Relaxed structures from a DFT study of the reaction OH* + N2H4 → NHNH2* + H2O (surface group's replacement) on amorphous InGaZnO4 with 6.9 OH per nm²

They can include metastable forms, forms that only their symmetry keeps from distorting, and reference structures, such as a clean host or a free molecule. Many lattices were held, and may come from another functional. Learned potentials proposed many of the starting structures, and made any amorphous part.

A slab (12 Ga, 16 H, 12 In, 2 N, 54 O and 12 Zn atoms), relaxed in r2SCAN+rVV10 with the first 49 atoms held:
108
Lattice="10.829 0 0 0.3179 10.7511 0 0 0 27.5" pbc="T T F"
H 6.159 1.301 6.038
H 9.985 6.903 6
O 6.706 1.677 6.732
H 1.831 8.44 6.737
O 10.09 6.826 6.95
O 8.868 9.608 7.05
H 6.772 5.285 7.134
O 2.513 8.651 7.381
H 3.297 10.146 7.561
Zn 3.717 7.121 7.902
Zn 6.086 3.032 8.03
O 6.423 4.947 7.963
O 2.601 5.678 8.016
In 7.698 0.346 8.124
Zn 0.766 6.134 8.088
Ga 9.493 8.29 8.071
O 3.888 10.652 8.162
O 5.386 7.717 8.442
O 4.489 2.702 9.114
O 0.259 7.92 9.051
O 1.716 3.176 9.243
Zn 1.709 9.127 9.236
Ga 4.83 9.322 9.173
O 7.258 2.042 9.269
In 2.622 1.39 9.402
H 9.552 5.044 9.396
O 10.501 5.272 9.447
O 6.345 10.305 9.376
O 8.415 7.617 9.45
In 3.377 4.463 9.578
In 6.727 6.307 9.645
O 9.246 10.389 9.787
O 0.994 0.127 9.881
O 3.435 8.629 10.243
In 5.629 1.426 10.6
O 8.09 4.944 10.619
O 4.987 5.459 10.582
Ga 10.218 0.599 10.681
O 9.913 2.411 10.734
Zn 8.079 2.971 10.749
In 10.23 7.105 10.838
In 7.68 9.351 10.783
In 0.573 3.853 10.89
O 3.678 0.929 11.12
O 2.184 5.177 11.183
Zn 4.381 7.154 11.381
O 6.287 7.765 11.385
O 6.467 2.804 11.964
Zn 2.419 8.977 11.968
O 0.561 8.5 11.898
O 6.599 0.079 11.989
O 1.532 2.347 12.111
O 10.392 5.506 12.203
Zn 5.678 4.577 12.289
O 9.958 0.337 12.535
Ga 8.679 4.931 12.507
O 8.764 8.304 12.495
Ga 2.893 1.187 12.87
O 3.33 7.335 12.91
Ga 7.095 7.528 13.058
Ga 10.283 9.333 13.12
O 7.153 5.704 13.21
O 8.85 3.232 13.292
In 2.333 5.441 13.262
O 3.055 10.098 13.329
In 10.735 2.196 13.441
In 6.622 1.326 13.591
O 4.267 4.617 13.658
O 4.464 1.618 13.883
Zn 4.135 8.631 14.159
O 6.051 8.428 14.251
O 1.607 1.314 14.446
O 1.029 4.088 14.493
Ga 4.71 3.222 14.743
O 1.364 6.67 14.776
O 10.778 9.594 14.892
O 6.578 2.984 15.004
O 7.495 0.066 15.06
Ga 8.435 3.454 15.192
O 9.218 5.183 15.166
Zn 1.909 10.275 15.195
H 1.907 7.326 15.266
O 9.843 2.182 15.533
Ga 0.252 5.431 15.644
Ga 6.917 9.308 15.643
Zn 9.287 0.359 15.736
O 2.95 8.692 15.755
In 1.446 2.554 16.081
O 8.208 8.079 16.107
O 3.593 3.23 16.277
Zn 10.232 8.498 16.428
Ga 8.553 6.334 16.516
H 3.523 8.881 16.515
H 3.493 4.118 16.644
O 5.571 9.618 16.84
H 5.399 10.559 16.949
O 1.476 0.681 17.036
O 10.356 6.68 16.965
O 0.945 4.33 17.114
N 7.967 3.785 17.237
H 6.536 5.185 17.307
O 10.053 10.194 17.446
H 0.694 0.422 17.549
H 7.228 3.136 17.502
N 7.516 5.15 17.58
H 8.755 3.587 17.851
H 0.67 4.557 18.007
H 9.365 10.135 18.117

A slab (12 Ga, 16 H, 12 In, 2 N, 54 O and 12 Zn atoms), relaxed in r2SCAN+rVV10 with the first 49 atoms held:
108
Lattice="10.829 0 0 0.3179 10.7511 0 0 0 27.5" pbc="T T F"
H 6.159 1.301 6.038
H 9.985 6.903 6
O 6.706 1.677 6.732
H 1.832 8.44 6.737
O 10.09 6.826 6.95
O 8.868 9.608 7.05
H 6.772 5.285 7.134
O 2.513 8.651 7.381
H 3.297 10.146 7.561
Zn 3.717 7.121 7.902
Zn 6.086 3.032 8.03
O 6.423 4.947 7.963
O 2.601 5.678 8.016
In 7.698 0.346 8.124
Zn 0.766 6.134 8.088
Ga 9.493 8.29 8.071
O 3.888 10.652 8.162
O 5.386 7.717 8.442
O 4.489 2.702 9.114
O 0.259 7.92 9.051
O 1.716 3.176 9.243
Zn 1.709 9.127 9.236
Ga 4.83 9.322 9.173
O 7.258 2.042 9.269
In 2.622 1.39 9.402
H 9.552 5.044 9.396
O 10.501 5.272 9.447
O 8.415 7.617 9.45
O 6.345 10.305 9.376
In 3.377 4.463 9.578
In 6.727 6.307 9.645
O 9.246 10.39 9.787
O 0.994 0.127 9.881
O 3.435 8.628 10.243
In 5.629 1.426 10.6
O 8.09 4.944 10.619
O 4.987 5.459 10.582
Ga 10.218 0.599 10.681
O 9.913 2.411 10.734
Zn 8.079 2.971 10.749
In 10.23 7.105 10.838
In 7.68 9.351 10.783
In 0.573 3.853 10.89
O 3.678 0.929 11.12
O 2.184 5.177 11.183
Zn 4.381 7.154 11.381
O 6.286 7.765 11.385
O 6.467 2.804 11.964
Zn 2.419 8.978 11.968
O 0.56 8.504 11.897
O 6.593 0.075 11.987
O 1.532 2.351 12.117
O 10.394 5.51 12.204
Zn 5.678 4.576 12.289
O 9.956 0.341 12.537
Ga 8.679 4.935 12.498
O 8.763 8.305 12.499
Ga 2.895 1.19 12.873
O 3.331 7.335 12.911
Ga 7.092 7.527 13.059
Ga 10.283 9.337 13.12
O 7.156 5.704 13.209
O 8.857 3.244 13.291
In 2.334 5.44 13.264
O 3.053 10.1 13.331
In 10.734 2.2 13.447
In 6.618 1.314 13.59
O 4.267 4.61 13.655
O 4.463 1.621 13.888
Zn 4.133 8.631 14.163
O 6.051 8.425 14.256
O 1.605 1.32 14.452
O 1.026 4.093 14.498
Ga 4.723 3.227 14.749
O 1.353 6.677 14.767
O 10.777 9.601 14.892
O 6.589 2.961 14.997
O 7.493 0.049 15.056
Ga 8.429 3.461 15.188
O 9.209 5.185 15.195
Zn 1.909 10.283 15.199
H 1.899 7.33 15.259
O 9.826 2.19 15.538
Zn 9.278 0.365 15.733
Ga 0.252 5.438 15.65
Ga 6.913 9.296 15.653
O 2.948 8.701 15.758
In 1.462 2.568 16.084
O 8.203 8.08 16.151
O 3.61 3.207 16.283
Zn 10.23 8.509 16.427
Ga 8.557 6.333 16.538
H 3.521 8.881 16.52
H 3.573 4.075 16.707
O 5.578 9.632 16.856
H 5.383 10.573 16.909
O 1.471 0.697 17.046
O 10.37 6.695 16.972
O 0.959 4.343 17.12
N 7.887 3.777 17.255
H 7.098 3.142 17.36
N 7.43 5.135 17.443
O 10.045 10.207 17.449
H 0.679 0.442 17.546
H 8.624 3.505 17.907
H 0.65 4.555 18.005
H 9.341 10.143 18.101
H 7.185 5.292 18.414

A slab (12 Ga, 16 H, 12 In, 2 N, 54 O and 12 Zn atoms), relaxed in r2SCAN+rVV10 with the first 49 atoms held:
108
Lattice="10.829 0 0 0.3179 10.7511 0 0 0 27.5" pbc="T T F"
H 6.159 1.301 6.038
H 9.985 6.903 6
O 6.706 1.677 6.732
H 1.831 8.44 6.737
O 10.09 6.826 6.95
O 8.868 9.608 7.05
H 6.772 5.285 7.134
O 2.513 8.651 7.381
H 3.297 10.146 7.561
Zn 3.717 7.121 7.902
Zn 6.086 3.032 8.03
O 6.423 4.947 7.963
O 2.601 5.678 8.016
In 7.698 0.346 8.124
Zn 0.766 6.134 8.088
Ga 9.493 8.29 8.071
O 3.888 10.652 8.162
O 5.386 7.717 8.442
O 4.489 2.702 9.114
O 0.259 7.92 9.051
O 1.716 3.176 9.243
Zn 1.709 9.127 9.236
Ga 4.83 9.322 9.173
O 7.258 2.042 9.269
In 2.622 1.39 9.402
H 9.552 5.044 9.396
O 10.501 5.272 9.447
O 6.345 10.305 9.376
O 8.415 7.617 9.45
In 3.377 4.463 9.578
In 6.727 6.307 9.645
O 9.246 10.389 9.787
O 0.994 0.127 9.881
O 3.435 8.629 10.243
In 5.629 1.426 10.6
O 8.09 4.944 10.619
O 4.987 5.459 10.582
Ga 10.218 0.599 10.681
O 9.913 2.411 10.734
Zn 8.079 2.971 10.749
In 10.23 7.105 10.838
In 7.68 9.351 10.783
In 0.573 3.853 10.89
O 3.678 0.929 11.12
O 2.184 5.177 11.183
Zn 4.381 7.154 11.381
O 6.287 7.765 11.385
O 6.467 2.804 11.964
Zn 2.419 8.977 11.968
O 0.561 8.499 11.902
O 6.595 0.076 11.987
O 1.533 2.348 12.113
O 10.394 5.511 12.206
Zn 5.679 4.575 12.287
O 9.954 0.337 12.534
Ga 8.678 4.938 12.501
O 8.762 8.304 12.499
Ga 2.897 1.189 12.874
O 3.329 7.334 12.91
Ga 7.09 7.527 13.059
Ga 10.281 9.335 13.12
O 7.148 5.704 13.202
O 8.853 3.244 13.283
In 2.342 5.434 13.265
O 3.059 10.097 13.329
In 10.732 2.194 13.44
In 6.625 1.315 13.593
O 4.271 4.605 13.657
O 4.466 1.618 13.893
Zn 4.135 8.628 14.161
O 6.053 8.414 14.266
O 1.612 1.317 14.447
O 1.014 4.081 14.494
Ga 4.733 3.224 14.75
O 1.424 6.615 14.831
O 10.779 9.593 14.89
O 6.594 2.959 15.008
O 7.492 0.035 15.053
Ga 8.434 3.46 15.181
O 9.19 5.205 15.163
Zn 1.911 10.281 15.2
H 1.931 7.315 15.3
O 9.827 2.174 15.505
Ga 0.227 5.414 15.642
Zn 9.276 0.359 15.73
Ga 6.909 9.289 15.665
O 2.953 8.698 15.76
In 1.461 2.566 16.076
O 8.192 8.078 16.19
O 3.601 3.233 16.282
Zn 10.226 8.514 16.431
Ga 8.568 6.328 16.547
H 3.532 8.888 16.515
H 3.642 4.091 16.722
O 5.561 9.643 16.85
H 5.363 10.585 16.885
O 1.492 0.692 17.036
O 10.387 6.7 16.952
O 0.619 4.189 17.152
N 8.039 3.757 17.257
O 10.052 10.212 17.448
H 0.707 0.446 17.55
H 7.324 3.071 17.487
N 7.511 5.086 17.493
H 8.891 3.559 17.787
H 0.898 4.629 17.96
H 9.352 10.151 18.105
H 7.397 5.231 18.491
